Relaxed surfaces of CaCoO3 (Pnma)

Miller indices refer to the conventional cell with roughly a = 5.3 Å, b = 7.5 Å, c = 5.3 Å. A slab's termination, or an adsorbate's site, needn't be the most stable one. Unless it was free, the lattice is the bulk crystal's, which may come from another functional.

A (001) slab (8 Ca, 8 Co and 24 O atoms, net moment 0.2 μB), relaxed in r2SCAN:
40
Lattice="5.2651 0 0 0 7.4741 0 0 0 25.1081" pbc="T T F"
O 3.812 3.913 7.617
O 3.812 7.299 7.617
O 5.197 1.869 8.181
Ca 2.818 1.869 8.407
Co 5.136 0.028 8.646
Co 5.136 3.709 8.646
Ca 2.491 5.606 8.56
O 0.129 5.606 8.913
O 1.52 0.209 9.353
O 1.52 3.528 9.353
O 4.134 0.262 10.286
O 4.134 3.475 10.286
O 2.727 5.606 10.804
Co 2.576 0.001 11.122
Co 2.576 3.736 11.122
Ca 0.156 1.869 11.324
Ca 5.04 5.606 11.274
O 2.482 1.869 11.514
O 1.193 3.979 12.193
O 1.193 7.232 12.193
O 3.826 3.979 12.915
O 3.826 7.232 12.915
O 5.115 1.869 13.595
Ca 2.789 1.869 13.784
Ca 2.407 5.606 13.834
Co 5.208 0.001 13.986
Co 5.208 3.736 13.986
O 0.094 5.606 14.304
O 1.501 0.262 14.822
O 1.501 3.475 14.822
O 4.152 0.209 15.755
O 4.152 3.528 15.755
O 2.762 5.606 16.196
Co 2.504 0.028 16.462
Co 2.504 3.709 16.462
Ca 5.124 5.606 16.548
Ca 0.185 1.869 16.701
O 2.564 1.869 16.927
O 1.179 3.913 17.491
O 1.179 7.299 17.491

A (001) slab (8 Ca, 8 Co and 24 O atoms), relaxed in r2SCAN:
40
Lattice="5.2651 0 0 0 7.4741 0 0 0 25.0171" pbc="T T F"
O 4.152 0.151 7.587
O 4.152 3.586 7.587
O 2.633 5.606 8.069
Co 2.766 3.786 8.538
Ca 5.119 5.606 8.482
Co 2.766 7.425 8.538
Ca 0.127 1.869 8.585
O 2.459 1.869 8.722
O 1.204 3.969 9.445
O 1.204 7.242 9.445
O 3.811 4.013 10.185
O 3.811 7.198 10.185
O 5.109 1.869 10.821
Ca 2.761 1.869 11.061
Ca 2.359 5.606 11.1
Co 5.231 3.744 11.25
Co 5.231 7.467 11.25
O 0.049 5.606 11.627
O 1.477 0.274 12.131
O 1.477 3.463 12.131
O 4.11 0.274 12.886
O 4.11 3.463 12.886
O 2.682 5.606 13.391
Co 2.598 3.744 13.767
Co 2.598 7.467 13.767
Ca 4.992 5.606 13.918
Ca 0.129 1.869 13.956
O 2.477 1.869 14.196
O 1.179 4.014 14.832
O 1.179 7.198 14.832
O 3.837 3.969 15.572
O 3.837 7.242 15.572
O 5.092 1.869 16.296
Ca 2.76 1.869 16.432
Co 0.134 3.786 16.479
Ca 2.487 5.606 16.536
Co 0.134 7.425 16.479
O 0.001 5.606 16.948
O 1.521 0.151 17.43
O 1.521 3.587 17.43

A (010) slab (16 Ca, 16 Co and 48 O atoms), relaxed in r2SCAN with the first 32 atoms held:
80
Lattice="5.2651 0 0 0 10.6701 0 0 0 29.9683" pbc="T T F"
O 3.851 3.71 11.792
O 1.218 4.292 11.792
O 3.851 9.045 11.792
O 1.218 9.627 11.792
O 2.694 0.433 13.388
O 0.062 2.234 13.388
Ca 2.419 2.725 13.388
Ca 5.051 5.277 13.388
O 2.694 5.768 13.388
O 0.062 7.569 13.388
Ca 2.419 8.06 13.388
Ca 5.051 10.612 13.388
O 3.851 3.71 14.984
O 1.218 4.292 14.984
O 3.851 9.045 14.984
O 1.218 9.627 14.984
Co 2.616 0.039 15.246
Co 5.249 2.629 15.246
Co 2.616 5.374 15.246
Co 5.249 7.964 15.246
O 4.096 0.997 15.536
O 1.463 1.67 15.536
O 4.096 6.332 15.536
O 1.463 7.005 15.536
Ca 2.826 2.686 17.125
O 5.157 3.04 17.125
O 2.525 4.963 17.125
Ca 0.194 5.316 17.125
Ca 2.826 8.021 17.125
O 5.157 8.375 17.125
O 2.525 10.298 17.125
Ca 0.194 10.651 17.125
O 3.859 3.824 7.477
O 1.226 9.512 7.478
O 4.904 6.357 7.741
O 2.271 6.979 7.741
Co 2.392 0.18 7.833
O 3.977 0.929 7.828
O 1.343 1.736 7.834
Co 5.023 2.487 7.833
Co 3.243 5.516 7.887
Co 0.61 7.821 7.888
O 2.541 4.98 9.542
O 5.173 8.358 9.542
Ca 2.728 2.705 9.633
O 5.139 3.029 9.643
O 2.507 10.308 9.642
Ca 0.097 10.633 9.63
Ca 0.24 5.28 9.804
Ca 2.873 8.058 9.803
O 4.083 1.008 11.214
O 1.45 1.659 11.215
O 4.069 6.368 11.191
O 1.437 6.97 11.191
Co 2.597 0.059 11.54
Co 5.229 2.608 11.54
Co 2.646 5.35 11.552
Co 0.013 7.988 11.552
O 4.218 1.038 18.73
O 1.586 1.629 18.73
O 4.07 6.412 18.659
O 1.438 6.925 18.659
Co 2.601 0.06 18.93
Co 5.233 2.607 18.93
Co 2.604 5.3 18.939
Co 5.236 8.038 18.939
O 3.769 3.675 19.22
O 1.062 4.164 19.186
O 3.694 9.174 19.186
O 1.136 9.662 19.22
Ca 5.063 5.406 20.556
Ca 2.43 7.931 20.556
Ca 2.304 2.86 20.717
O 2.619 5.541 20.72
O 5.252 7.796 20.72
Ca 4.936 10.477 20.717
O 2.633 0.438 20.798
O 0 2.229 20.799
O 0.135 3.331 21.693
O 2.767 10.007 21.693

A (021) slab (16 Ca, 16 Co and 48 O atoms), relaxed in r2SCAN:
80
Lattice="5.2651 0 0 0 13.0274 0 0 0 28.2967" pbc="T T F"
O 5.162 9.444 7.488
O 0.061 11.975 7.527
O 4.166 5.349 8.382
Co 5.148 10.711 8.603
Ca 4.93 7.515 8.724
Ca 0.02 0.862 8.818
O 1.406 3.326 8.947
O 2.424 0.825 8.965
Co 5.155 4.149 9.032
O 4.134 2.732 9.396
O 1.805 7.404 9.47
O 1.525 10.209 9.452
O 4.137 9.478 9.762
O 4.873 11.978 9.979
Co 2.475 2.099 10.13
Co 2.469 8.903 10.147
Ca 2.554 5.321 10.258
Ca 2.563 12.055 10.379
O 0.267 4.915 10.63
O 4.091 7.05 10.899
O 1.017 1.201 11.103
O 3.688 0.852 11.42
O 2.583 3.301 11.475
Ca 4.954 2.947 11.874
Co 5.217 6.265 11.93
O 2.278 9.16 11.931
Ca 5.179 9.639 11.903
Co 5.072 12.846 11.856
O 1.174 11.742 12.171
O 3.807 11.371 12.484
O 1.531 5.781 12.577
O 4.068 5.076 12.929
O 5.094 7.678 13.15
Ca 2.243 1.004 13.296
Co 2.526 4.213 13.318
Ca 2.759 7.492 13.439
Co 2.414 10.758 13.389
O 5.142 0.575 13.62
O 1.074 3.196 13.786
O 3.679 2.738 14.079
O 1.047 10 14.212
O 3.707 9.541 14.504
O 2.51 12.162 14.669
Co 5.047 1.979 14.9
Ca 0.127 5.245 14.852
Co 5.159 8.524 14.973
Ca 4.876 11.734 14.994
O 2.461 5.059 15.142
O 1.436 7.661 15.362
O 4.164 6.956 15.715
O 1.175 1.366 15.805
O 3.808 0.994 16.118
Ca 2.548 3.097 16.389
O 4.91 3.577 16.36
Co 2.585 6.472 16.361
Ca 2.322 9.791 16.416
Co 2.439 12.919 16.434
O 5.217 9.437 16.816
O 1.056 11.886 16.871
O 3.649 11.536 17.187
O 1.458 5.688 17.393
O 2.899 7.823 17.661
Ca 5.197 0.684 17.911
Ca 5.186 7.417 18.033
Co 5.101 3.835 18.144
Co 5.108 10.64 18.16
O 2.241 0.761 18.311
O 1.505 3.26 18.529
O 4.157 2.529 18.839
O 4.438 5.334 18.822
O 1.501 10.006 18.896
Co 2.522 8.59 19.258
O 4.038 9.412 19.343
O 5.057 11.914 19.324
Ca 2.653 11.877 19.471
Ca 2.297 5.223 19.567
Co 2.516 2.027 19.688
O 1.534 7.389 19.909
O 2.692 0.763 20.763
O 2.53 3.294 20.803

A (011) slab (24 Ca, 24 Co and 72 O atoms), relaxed in r2SCAN:
120
Lattice="5.2651 0 0 0 18.3658 0 0 0 29.4279" pbc="T T F"
O 4.05 2.187 7.499
O 4.049 11.37 7.499
Co 5.154 1.45 8.474
Co 5.153 10.633 8.474
O 1.427 0.654 8.686
O 1.427 9.837 8.686
Ca 2.617 2.926 9.272
Ca 2.617 12.109 9.272
O 4.181 0.251 9.357
O 4.023 4.892 9.393
O 4.181 9.434 9.357
O 4.022 14.075 9.393
Ca 0.088 7.571 9.501
Ca 0.088 16.754 9.501
O 0.293 2.782 9.625
O 2.476 7.475 9.598
O 0.293 11.965 9.625
O 2.476 16.657 9.598
Co 2.537 9.071 10.246
Co 2.537 18.254 10.246
Co 5.236 4.424 10.481
Co 5.236 13.607 10.481
O 2.703 1.521 11.072
O 2.703 10.704 11.072
O 1.608 4.171 11.16
O 5.211 6.163 11.214
O 1.608 13.354 11.16
O 5.211 15.346 11.214
O 1.077 8.691 11.372
O 1.077 17.874 11.373
Ca 2.855 6.067 11.472
Ca 2.855 15.25 11.472
Ca 5.018 1.338 11.567
Ca 5.018 10.521 11.567
O 4.157 3.647 11.877
O 3.829 8.29 11.851
O 4.157 12.83 11.877
O 3.829 17.472 11.852
Co 2.596 2.979 12.487
Co 2.596 12.162 12.487
Co 5.256 7.529 12.629
Co 5.256 16.712 12.629
O 1.181 2.176 13.22
O 1.5 6.768 13.207
O 1.181 11.359 13.22
O 1.5 15.95 13.207
Ca 2.39 9.11 13.532
Ca 2.39 18.293 13.532
O 3.814 1.8 13.731
Ca 0.171 4.47 13.69
O 3.814 10.983 13.731
Ca 0.171 13.653 13.69
O 4.12 6.37 13.777
O 4.12 15.553 13.777
O 2.52 4.317 13.883
O 2.52 13.5 13.883
O 0.038 8.822 13.983
O 0.038 18.004 13.983
Co 5.233 1.389 14.739
Co 2.6 6.07 14.689
Co 5.233 10.572 14.739
Co 2.6 15.253 14.689
O 2.671 7.821 15.445
O 2.671 17.004 15.445
O 5.153 3.143 15.545
O 5.153 12.326 15.545
O 1.487 1.09 15.651
Ca 2.803 2.99 15.737
O 1.181 5.66 15.696
O 1.487 10.273 15.651
Ca 2.803 12.173 15.737
O 1.181 14.842 15.696
Ca 5.022 7.532 15.896
Ca 5.022 16.715 15.896
O 4.132 0.692 16.22
O 3.813 5.284 16.208
O 4.132 9.875 16.22
O 3.813 14.466 16.208
Co 2.623 9.113 16.799
Co 2.623 18.296 16.799
Co 5.229 4.48 16.941
Co 5.229 13.663 16.941
O 1.524 3.812 17.551
O 1.197 8.353 17.576
O 1.524 12.995 17.551
O 1.197 17.536 17.576
Ca 2.385 6.121 17.86
Ca 2.385 15.304 17.86
Ca 0.222 1.392 17.956
Ca 0.222 10.575 17.956
O 3.71 7.951 18.055
O 3.71 17.134 18.055
O 2.579 1.296 18.214
O 2.579 10.479 18.214
O 4.241 3.289 18.268
O 4.241 12.471 18.268
O 0.071 5.938 18.356
O 0.071 15.121 18.356
Co 2.603 3.035 18.946
Co 2.603 12.218 18.946
Co 5.17 7.572 19.181
Co 5.17 16.755 19.181
O 2.926 4.677 19.803
O 5.109 9.168 19.83
O 2.926 13.86 19.803
O 5.109 18.351 19.83
Ca 2.72 9.072 19.927
Ca 2.72 18.255 19.927
O 1.39 2.567 20.035
O 1.39 11.75 20.035
O 1.549 7.208 20.071
O 1.549 16.391 20.071
Ca 5.249 4.534 20.156
Ca 5.249 13.717 20.156
O 4.059 6.805 20.742
O 4.059 15.988 20.742
Co 2.521 6.01 20.954
Co 2.521 15.193 20.953
O 1.417 5.272 21.929
O 1.417 14.455 21.929
